Relaxed structures from a DFT study of the Ru vacancy at the I1 stacking fault on (0001) in Ru (P63/mmc)

They can include metastable forms and reference structures, such as a clean host or a free molecule. Learned potentials proposed many of the starting structures, and made any amorphous part.

A guest at one site (Ru131), relaxed in r2SCAN:
131
Lattice="8.1128 -4.6839 0 0 9.3679 0 -1.3521 0.7807 23.4827" pbc="T T T"
Ru 6.769 -3.908 2.11
Ru 2.71 -1.564 2.109
Ru 5.416 -1.566 2.111
Ru 1.358 0.777 2.122
Ru 4.062 0.777 2.109
Ru 6.767 0.777 2.115
Ru 0.008 3.118 2.11
Ru 2.711 3.118 2.108
Ru 5.414 3.118 2.113
Ru 1.359 5.462 2.113
Ru 4.063 5.461 2.115
Ru 0.007 7.803 2.108
Ru 2.71 -0.003 4.25
Ru 4.061 -2.344 4.252
Ru 6.767 -2.345 4.262
Ru 0.005 -0.004 4.251
Ru 5.413 -0.003 4.252
Ru 1.358 2.34 4.251
Ru 4.061 2.338 4.265
Ru 6.767 2.339 4.252
Ru 0.006 4.68 4.251
Ru 2.709 4.68 4.252
Ru 5.415 4.681 4.251
Ru 1.357 7.024 4.265
Ru 6.775 -3.912 6.391
Ru 2.711 -1.555 6.39
Ru 5.415 -1.565 6.39
Ru 1.359 0.777 6.389
Ru 4.054 0.772 6.39
Ru 6.766 0.777 6.384
Ru 0.015 3.114 6.391
Ru 2.7 3.115 6.39
Ru 5.412 3.118 6.392
Ru 1.358 5.464 6.392
Ru 4.062 5.461 6.384
Ru 0.004 7.814 6.39
Ru 6.775 -2.35 8.501
Ru 4.065 -2.345 8.486
Ru 0.031 0.013 8.513
Ru 2.682 0.013 8.51
Ru 5.416 -0.006 8.486
Ru 1.357 2.309 8.513
Ru 4.05 2.334 8.5
Ru 6.76 2.338 8.485
Ru 0.006 4.686 8.484
Ru 2.707 4.687 8.485
Ru 5.41 4.678 8.484
Ru 1.355 7.036 8.5
Ru 5.409 -1.561 10.656
Ru 4.077 0.783 10.659
Ru 6.759 0.777 10.656
Ru -0.008 3.142 10.654
Ru 2.719 3.148 10.656
Ru 5.409 3.123 10.656
Ru 1.352 5.465 10.656
Ru 4.058 5.468 10.656
Ru 6.74 5.462 10.654
Ru -0.015 7.781 10.656
Ru 2.713 7.787 10.659
Ru 5.401 -3.117 12.827
Ru 4.042 -0.773 12.812
Ru 6.752 -0.777 12.827
Ru 1.348 -0.748 12.799
Ru 0.022 1.548 12.803
Ru 2.674 1.549 12.799
Ru 5.407 1.567 12.829
Ru 1.349 3.894 12.813
Ru 4.057 3.907 12.828
Ru 6.768 3.911 12.813
Ru -0.003 6.243 12.828
Ru 2.699 6.243 12.829
Ru 6.763 -3.894 14.923
Ru 2.69 -1.553 14.922
Ru 5.402 -1.557 14.922
Ru 1.345 0.785 14.924
Ru 4.042 0.789 14.922
Ru 6.755 0.784 14.929
Ru -0.007 3.116 14.923
Ru 2.7 3.115 14.923
Ru 5.405 3.127 14.921
Ru 1.347 5.466 14.921
Ru 4.051 5.468 14.929
Ru 0.005 7.814 14.923
Ru 1.347 3.905 17.048
Ru 6.756 3.907 17.048
Ru 5.404 -3.12 17.061
Ru 1.347 -0.778 17.062
Ru 4.05 -0.777 17.051
Ru 6.756 -0.779 17.061
Ru -0.006 1.565 17.063
Ru 2.699 1.565 17.062
Ru 5.402 1.564 17.062
Ru 4.051 3.906 17.061
Ru -0.005 6.249 17.061
Ru 2.698 6.249 17.062
Ru 6.755 -3.9 19.204
Ru 2.696 -1.557 19.202
Ru 5.401 -1.557 19.202
Ru 1.346 0.784 19.191
Ru 4.048 0.785 19.202
Ru 6.754 0.785 19.198
Ru -0.006 3.125 19.204
Ru 2.697 3.126 19.205
Ru 5.404 3.127 19.2
Ru 1.346 5.467 19.2
Ru 4.05 5.468 19.198
Ru -0.007 7.811 19.205
Ru 5.406 -3.122 21.331
Ru 1.35 -0.78 21.335
Ru 4.055 -0.78 21.33
Ru 6.759 -0.779 21.331
Ru -0.001 1.562 21.338
Ru 2.702 1.563 21.335
Ru 5.407 1.562 21.333
Ru 1.351 3.904 21.331
Ru 4.054 3.905 21.332
Ru 6.759 3.904 21.331
Ru -0.002 6.247 21.332
Ru 2.703 6.247 21.333
Ru 2.706 -1.563 23.464
Ru 5.41 -1.562 23.465
Ru -1.35 0.779 23.46
Ru 1.353 0.78 23.457
Ru 4.059 0.78 23.464
Ru 0.002 3.122 23.46
Ru 2.706 3.122 23.465
Ru 5.411 3.121 23.464
Ru -1.351 5.463 23.463
Ru 1.355 5.463 23.464
Ru 4.058 5.464 23.463
Ru 0.002 7.805 23.465

A guest at one site (Ru131), relaxed in r2SCAN:
131
Lattice="8.1128 -4.6839 0 0 9.3679 0 -1.3521 0.7807 23.4827" pbc="T T T"
Ru 6.77 -3.908 2.127
Ru 2.711 -1.565 2.11
Ru 5.415 -1.565 2.113
Ru 1.358 0.776 2.112
Ru 4.062 0.778 2.127
Ru 6.768 0.777 2.113
Ru 0.006 3.119 2.112
Ru 2.711 3.12 2.112
Ru 5.415 3.119 2.11
Ru 1.361 5.458 2.127
Ru 4.062 5.461 2.112
Ru 0.006 7.803 2.112
Ru 4.061 -2.346 4.252
Ru 6.771 -2.341 4.254
Ru 0.012 -0.001 4.252
Ru 2.704 -0.002 4.254
Ru 5.413 -0.003 4.258
Ru 1.359 2.338 4.261
Ru 4.058 2.343 4.254
Ru 6.766 2.34 4.252
Ru 0.004 4.674 4.254
Ru 2.711 4.674 4.252
Ru 5.415 4.682 4.26
Ru 1.357 7.021 4.26
Ru 6.778 -3.9 6.39
Ru 5.41 -1.562 6.383
Ru 1.356 0.814 6.39
Ru 4.049 0.785 6.392
Ru 6.762 0.78 6.383
Ru 0.039 3.1 6.386
Ru 2.677 3.103 6.39
Ru 5.417 3.121 6.382
Ru 1.358 5.448 6.39
Ru 4.065 5.464 6.384
Ru 0.004 7.8 6.384
Ru 2.71 7.8 6.382
Ru 4.061 -2.344 8.484
Ru 6.781 -2.347 8.484
Ru 0.008 0.011 8.484
Ru 2.701 0.012 8.488
Ru 5.413 -0.002 8.484
Ru 4.044 2.339 8.488
Ru 6.764 2.339 8.484
Ru 0.014 4.669 8.484
Ru 2.699 4.671 8.484
Ru 5.413 4.681 8.485
Ru 1.357 7.023 8.485
Ru 6.78 -3.895 10.636
Ru 4.042 0.789 10.638
Ru 1.355 5.444 10.636
Ru 2.699 -1.559 10.656
Ru 5.415 -1.556 10.655
Ru 1.35 0.755 10.666
Ru 6.759 0.773 10.655
Ru -0.012 3.13 10.667
Ru 2.725 3.137 10.666
Ru 5.404 3.126 10.656
Ru 4.056 5.459 10.655
Ru 0.005 7.809 10.655
Ru 1.349 -0.764 12.795
Ru 4.057 -0.776 12.823
Ru 6.771 -0.786 12.794
Ru -0.001 1.565 12.821
Ru 2.697 1.565 12.82
Ru 5.405 1.558 12.823
Ru 1.349 3.902 12.821
Ru 4.041 3.898 12.795
Ru 6.753 3.908 12.824
Ru 2.696 6.25 12.824
Ru 5.404 6.242 12.823
Ru 0.001 6.251 12.823
Ru 6.758 -3.898 14.921
Ru 2.697 -1.556 14.926
Ru 5.406 -1.559 14.922
Ru 1.348 0.786 14.932
Ru 4.048 0.786 14.922
Ru 6.758 0.782 14.922
Ru -0.006 3.126 14.935
Ru 2.697 3.123 14.932
Ru 5.401 3.126 14.926
Ru 1.346 5.465 14.921
Ru 4.051 5.467 14.925
Ru -0.004 7.81 14.925
Ru 5.403 -3.12 17.067
Ru 1.345 -0.778 17.057
Ru 4.052 -0.777 17.064
Ru 6.755 -0.777 17.058
Ru -0.007 1.564 17.064
Ru 2.7 1.564 17.069
Ru 5.403 1.563 17.064
Ru 1.346 3.908 17.064
Ru 4.05 3.908 17.057
Ru 6.753 3.907 17.063
Ru -0.005 6.249 17.067
Ru 2.697 6.249 17.063
Ru 6.754 -3.9 19.199
Ru 2.697 -1.557 19.205
Ru 5.402 -1.558 19.203
Ru 1.345 0.785 19.205
Ru 4.049 0.785 19.199
Ru 6.754 0.784 19.203
Ru -0.007 3.127 19.214
Ru 2.697 3.127 19.205
Ru 5.401 3.127 19.205
Ru 1.346 5.469 19.199
Ru 4.05 5.468 19.204
Ru -0.007 7.81 19.204
Ru 5.407 -3.122 21.338
Ru 1.35 -0.778 21.332
Ru 4.054 -0.779 21.336
Ru 6.759 -0.78 21.328
Ru -0.003 1.561 21.332
Ru 2.703 1.562 21.338
Ru 5.406 1.562 21.336
Ru 1.35 3.906 21.332
Ru 4.053 3.904 21.332
Ru 6.758 3.906 21.336
Ru -0.001 6.246 21.338
Ru 2.701 6.247 21.336
Ru 2.706 -1.563 23.467
Ru 5.412 -1.562 23.462
Ru -1.35 0.781 23.46
Ru 1.353 0.781 23.464
Ru 4.057 0.781 23.466
Ru 0.002 3.121 23.477
Ru 2.705 3.121 23.464
Ru 5.41 3.122 23.467
Ru -1.349 5.462 23.462
Ru 1.353 5.463 23.46
Ru 4.06 5.464 23.467
Ru 0.002 7.804 23.467

A guest at one site (Ru131), relaxed in r2SCAN:
131
Lattice="8.1128 -4.6839 0 0 9.3679 0 -1.3521 0.7807 23.4827" pbc="T T T"
Ru 2.713 -1.559 2.12
Ru 5.415 -1.565 2.119
Ru 1.359 0.777 2.123
Ru 4.059 0.772 2.12
Ru 6.768 0.776 2.112
Ru 0.013 3.118 2.12
Ru 2.705 3.117 2.117
Ru 5.414 3.118 2.119
Ru 1.359 5.462 2.119
Ru 4.064 5.461 2.112
Ru 6.771 5.456 2.12
Ru 0.005 7.809 2.117
Ru 4.065 -2.346 4.252
Ru 6.774 -2.35 4.261
Ru 0.037 0.016 4.255
Ru 2.68 0.014 4.254
Ru 5.417 -0.005 4.252
Ru 1.357 2.302 4.255
Ru 4.052 2.334 4.261
Ru 6.762 2.336 4.252
Ru 0.005 4.686 4.252
Ru 2.71 4.686 4.252
Ru 5.409 4.679 4.252
Ru 1.356 7.033 4.261
Ru 6.784 -3.906 6.381
Ru 2.7 -1.55 6.384
Ru 5.412 -1.563 6.38
Ru 4.045 0.779 6.384
Ru 6.766 0.777 6.378
Ru 0.014 3.103 6.381
Ru 2.702 3.104 6.382
Ru 5.416 3.119 6.38
Ru 1.358 5.46 6.38
Ru 4.062 5.462 6.378
Ru 0.015 7.817 6.382
Ru 4.067 -2.346 8.483
Ru 6.77 -2.347 8.473
Ru 0.05 0.024 8.473
Ru 2.66 0.025 8.475
Ru 5.418 -0.008 8.483
Ru 1.357 2.287 8.473
Ru 4.055 2.338 8.473
Ru 6.76 2.337 8.482
Ru 0.005 4.687 8.483
Ru 2.709 4.687 8.482
Ru 5.409 4.678 8.483
Ru 1.355 7.03 8.473
Ru 5.399 -1.556 10.647
Ru 2.72 -1.546 10.639
Ru 4.051 0.759 10.639
Ru 0.02 3.133 10.643
Ru 2.684 3.129 10.643
Ru 5.419 3.13 10.645
Ru 6.762 5.442 10.643
Ru 1.351 5.452 10.645
Ru -0.016 7.821 10.643
Ru 1.353 0.78 10.667
Ru 6.763 0.781 10.652
Ru 4.057 5.463 10.652
Ru 5.408 -3.122 12.816
Ru 4.053 -0.779 12.819
Ru 6.759 -0.78 12.816
Ru -0.008 1.566 12.824
Ru 2.704 1.566 12.823
Ru 5.401 1.563 12.818
Ru 1.349 3.906 12.819
Ru 4.051 3.902 12.817
Ru 6.757 3.905 12.819
Ru -0.002 6.251 12.817
Ru 2.699 6.251 12.818
Ru 1.348 8.585 12.823
Ru 6.756 -3.898 14.93
Ru 5.406 -1.56 14.93
Ru 1.346 0.784 14.924
Ru 4.051 0.785 14.93
Ru 6.755 0.784 14.927
Ru -0.007 3.124 14.93
Ru 2.7 3.126 14.932
Ru 5.401 3.125 14.929
Ru 1.347 5.47 14.929
Ru 4.05 5.468 14.927
Ru -0.005 7.809 14.932
Ru 2.698 7.809 14.93
Ru 5.402 -3.12 17.063
Ru 1.347 -0.776 17.065
Ru 4.052 -0.778 17.063
Ru 6.755 -0.777 17.063
Ru -0.004 1.564 17.074
Ru 2.698 1.564 17.065
Ru 5.404 1.564 17.064
Ru 1.346 3.908 17.063
Ru 4.051 3.907 17.064
Ru 6.754 3.906 17.063
Ru -0.006 6.248 17.064
Ru 2.7 6.248 17.064
Ru 6.755 -3.899 19.202
Ru 2.696 -1.557 19.205
Ru 5.402 -1.558 19.207
Ru 1.345 0.784 19.202
Ru 4.049 0.785 19.205
Ru 6.754 0.784 19.208
Ru -0.007 3.126 19.202
Ru 2.698 3.126 19.207
Ru 5.401 3.126 19.206
Ru 1.346 5.469 19.206
Ru 4.05 5.468 19.208
Ru -0.006 7.81 19.207
Ru 5.407 -3.122 21.334
Ru 1.35 -0.778 21.335
Ru 4.056 -0.78 21.338
Ru 6.76 -0.779 21.334
Ru -0.002 1.562 21.346
Ru 2.701 1.561 21.335
Ru 5.407 1.562 21.34
Ru 1.35 3.904 21.333
Ru 4.053 3.904 21.34
Ru 6.758 3.905 21.333
Ru -0.003 6.247 21.34
Ru 2.702 6.246 21.34
Ru 2.705 -1.562 23.467
Ru 5.413 -1.564 23.477
Ru -1.351 0.78 23.466
Ru 1.354 0.78 23.466
Ru 4.058 0.78 23.467
Ru 0.001 3.122 23.466
Ru 2.705 3.119 23.477
Ru 5.411 3.121 23.468
Ru -1.351 5.463 23.468
Ru 1.354 5.463 23.468
Ru 4.059 5.464 23.468
Ru 0.003 7.808 23.477

A guest at one site (Ru131), relaxed in r2SCAN:
131
Lattice="8.1128 -4.6839 0 0 9.3679 0 -1.3521 0.7807 23.4827" pbc="T T T"
Ru 6.783 -3.907 2.107
Ru 2.704 -1.556 2.109
Ru 5.415 -1.565 2.108
Ru 4.052 0.778 2.109
Ru 6.769 0.776 2.108
Ru 0.014 3.105 2.107
Ru 2.708 3.107 2.108
Ru 5.417 3.118 2.108
Ru 1.36 5.459 2.108
Ru 4.065 5.46 2.108
Ru 0.016 7.811 2.108
Ru 6.778 -2.352 4.234
Ru 4.068 -2.348 4.244
Ru 0.036 0.012 4.238
Ru 2.683 0.012 4.24
Ru 5.419 -0.007 4.244
Ru 1.359 2.305 4.238
Ru 4.053 2.333 4.234
Ru 6.764 2.336 4.243
Ru 0.008 4.684 4.245
Ru 2.711 4.684 4.243
Ru 5.412 4.677 4.245
Ru 1.358 7.033 4.234
Ru 6.773 -3.91 6.37
Ru 2.711 -1.56 6.37
Ru 5.417 -1.566 6.369
Ru 1.358 0.777 6.368
Ru 4.059 0.774 6.37
Ru 6.768 0.777 6.375
Ru 0.012 3.115 6.37
Ru 2.706 3.114 6.372
Ru 5.415 3.117 6.367
Ru 1.36 5.462 6.367
Ru 4.063 5.46 6.375
Ru 0.008 7.809 6.372
Ru 4.061 -2.344 8.48
Ru 6.768 -2.346 8.472
Ru 0.004 -0.003 8.485
Ru 2.709 -0.003 8.484
Ru 5.413 -0.003 8.48
Ru 1.357 2.34 8.485
Ru 4.061 2.339 8.471
Ru 6.766 2.339 8.48
Ru 0.005 4.681 8.48
Ru 2.71 4.681 8.48
Ru 5.414 4.681 8.48
Ru 1.357 7.024 8.471
Ru 1.356 0.779 10.641
Ru 6.762 0.78 10.649
Ru 4.058 5.464 10.649
Ru 2.704 -1.559 10.657
Ru 5.411 -1.563 10.654
Ru 4.054 0.779 10.657
Ru 0.001 3.127 10.657
Ru 2.704 3.122 10.661
Ru 5.409 3.125 10.65
Ru 1.351 5.463 10.65
Ru 6.758 5.461 10.657
Ru 0 7.807 10.661
Ru 5.403 -3.12 12.825
Ru 4.053 -0.778 12.824
Ru 6.756 -0.777 12.825
Ru -0.004 1.563 12.832
Ru 2.7 1.566 12.826
Ru 5.404 1.563 12.826
Ru 1.349 3.906 12.823
Ru 4.051 3.906 12.826
Ru 6.756 3.905 12.823
Ru -0.005 6.248 12.826
Ru 2.7 6.248 12.826
Ru 1.346 8.589 12.826
Ru 6.755 -3.899 14.931
Ru 5.402 -1.558 14.936
Ru 1.345 0.785 14.929
Ru 4.05 0.786 14.935
Ru 6.754 0.784 14.935
Ru -0.007 3.126 14.931
Ru 2.697 3.126 14.937
Ru 5.402 3.125 14.934
Ru 1.346 5.469 14.934
Ru 4.05 5.469 14.935
Ru -0.006 7.811 14.937
Ru 2.697 7.81 14.935
Ru 5.402 -3.119 17.066
Ru 1.345 -0.775 17.066
Ru 4.05 -0.777 17.07
Ru 6.755 -0.777 17.066
Ru -0.006 1.565 17.082
Ru 2.696 1.565 17.066
Ru 5.402 1.565 17.072
Ru 1.345 3.907 17.064
Ru 4.048 3.907 17.071
Ru 6.754 3.908 17.064
Ru 2.698 6.25 17.072
Ru -0.008 6.251 17.071
Ru 6.752 -3.899 19.208
Ru 2.695 -1.557 19.21
Ru 5.402 -1.558 19.221
Ru 1.345 0.785 19.208
Ru 4.048 0.786 19.21
Ru 6.752 0.785 19.21
Ru -0.008 3.128 19.208
Ru 2.695 3.126 19.222
Ru 5.401 3.127 19.209
Ru 1.345 5.469 19.209
Ru 4.049 5.47 19.21
Ru -0.008 7.813 19.222
Ru 1.35 -0.773 21.344
Ru 4.053 -0.779 21.345
Ru 6.764 -0.78 21.342
Ru -0.003 1.563 21.346
Ru 2.696 1.559 21.344
Ru 5.406 1.563 21.339
Ru 1.344 3.903 21.341
Ru 4.052 3.904 21.345
Ru 6.757 3.911 21.341
Ru -0.003 6.248 21.345
Ru 2.702 6.247 21.339
Ru 5.41 6.242 21.342
Ru 2.71 -1.564 23.465
Ru 5.421 -1.568 23.474
Ru -1.321 0.796 23.471
Ru 1.323 0.798 23.471
Ru 4.061 0.777 23.465
Ru 0.002 3.088 23.471
Ru 2.696 3.116 23.475
Ru 5.407 3.12 23.465
Ru -1.35 5.469 23.464
Ru 1.354 5.468 23.465
Ru 4.054 5.461 23.464
Ru 0.002 7.817 23.475

A guest at one site (Ru131), relaxed in r2SCAN:
131
Lattice="8.1128 -4.6839 0 0 9.3679 0 -1.3521 0.7807 23.4827" pbc="T T T"
Ru 6.801 -3.927 2.098
Ru 2.703 -1.561 2.094
Ru 5.412 -1.565 2.104
Ru 1.329 0.759 2.1
Ru 4.068 0.779 2.105
Ru 6.768 0.772 2.105
Ru 0.008 3.108 2.095
Ru 2.715 3.121 2.105
Ru 5.426 3.123 2.095
Ru 1.36 5.455 2.105
Ru 4.061 5.463 2.104
Ru 0.007 7.837 2.1
Ru 6.765 -2.353 4.237
Ru 4.063 -2.346 4.237
Ru 0.007 -0.004 4.233
Ru 2.707 0.001 4.238
Ru 5.415 -0.004 4.243
Ru 1.361 2.331 4.239
Ru 4.064 2.339 4.236
Ru 6.774 2.339 4.239
Ru 0.007 4.679 4.236
Ru 2.711 4.68 4.243
Ru 5.42 4.685 4.237
Ru 1.353 7.023 4.238
Ru 6.768 -3.907 6.375
Ru 2.71 -1.565 6.366
Ru 5.417 -1.565 6.374
Ru 1.359 0.776 6.375
Ru 4.063 0.776 6.374
Ru 6.766 0.777 6.375
Ru 0.007 3.117 6.364
Ru 2.71 3.119 6.375
Ru 5.417 3.12 6.364
Ru 1.36 5.461 6.374
Ru 4.064 5.459 6.374
Ru 0.007 7.803 6.375
Ru 4.06 -2.344 8.482
Ru 6.766 -2.347 8.484
Ru 0.005 -0.003 8.474
Ru 2.709 -0.001 8.485
Ru 5.413 -0.003 8.481
Ru 1.357 2.339 8.486
Ru 4.063 2.339 8.481
Ru 6.766 2.339 8.486
Ru 0.005 4.68 8.481
Ru 2.709 4.681 8.481
Ru 5.416 4.682 8.484
Ru 1.355 7.023 8.485
Ru 6.758 -3.902 10.671
Ru 2.707 -1.563 10.653
Ru 5.407 -1.565 10.653
Ru 1.355 0.786 10.659
Ru 4.054 0.781 10.654
Ru 6.761 0.786 10.654
Ru 0.003 3.122 10.653
Ru 2.7 3.119 10.654
Ru 5.411 3.12 10.653
Ru 1.351 5.466 10.654
Ru 4.059 5.468 10.653
Ru -0.004 7.802 10.659
Ru 5.406 -3.121 12.823
Ru 1.348 -0.778 12.829
Ru 4.052 -0.778 12.829
Ru 6.757 -0.777 12.829
Ru -0.004 1.565 12.825
Ru 2.699 1.563 12.828
Ru 5.403 1.563 12.829
Ru 1.348 3.907 12.829
Ru 4.051 3.905 12.829
Ru 6.756 3.905 12.825
Ru -0.004 6.248 12.828
Ru 2.7 6.248 12.829
Ru 6.754 -3.9 14.947
Ru 2.696 -1.557 14.938
Ru 5.403 -1.558 14.932
Ru 1.344 0.784 14.934
Ru 4.051 0.784 14.939
Ru 6.754 0.783 14.939
Ru -0.007 3.126 14.933
Ru 2.699 3.127 14.939
Ru 5.402 3.127 14.933
Ru 1.346 5.468 14.939
Ru 4.051 5.468 14.932
Ru -0.007 7.812 14.934
Ru 5.401 -3.118 17.069
Ru 1.344 -0.776 17.082
Ru 4.051 -0.777 17.071
Ru 6.754 -0.779 17.082
Ru -0.005 1.566 17.07
Ru 2.697 1.565 17.071
Ru 5.401 1.565 17.071
Ru 1.345 3.908 17.071
Ru 4.052 3.908 17.082
Ru 6.754 3.905 17.07
Ru -0.006 6.25 17.071
Ru 2.698 6.248 17.071
Ru 6.753 -3.899 19.217
Ru 2.695 -1.556 19.216
Ru 5.4 -1.562 19.215
Ru 1.339 0.789 19.215
Ru 4.048 0.785 19.21
Ru 6.753 0.783 19.216
Ru -0.006 3.121 19.214
Ru 2.698 3.128 19.216
Ru 5.407 3.129 19.214
Ru 1.344 5.469 19.21
Ru 4.053 5.473 19.215
Ru -0.013 7.814 19.215
Ru 5.437 -3.139 21.341
Ru 1.339 -0.773 21.349
Ru 4.048 -0.777 21.337
Ru 6.759 -0.79 21.347
Ru -0.034 1.546 21.343
Ru 2.705 1.566 21.337
Ru 5.406 1.558 21.337
Ru 1.354 3.907 21.337
Ru 4.064 3.91 21.347
Ru 6.757 3.941 21.343
Ru -0.003 6.242 21.337
Ru 2.697 6.25 21.337
Ru 2.707 -1.563 23.462
Ru 5.419 -1.574 23.461
Ru 1.338 0.78 23.462
Ru 4.058 0.78 23.462
Ru -0.007 3.11 23.462
Ru 2.705 3.121 23.462
Ru 5.416 3.135 23.462
Ru -1.351 5.465 23.462
Ru 1.354 5.463 23.462
Ru 4.073 5.462 23.461
Ru -0.006 7.819 23.462
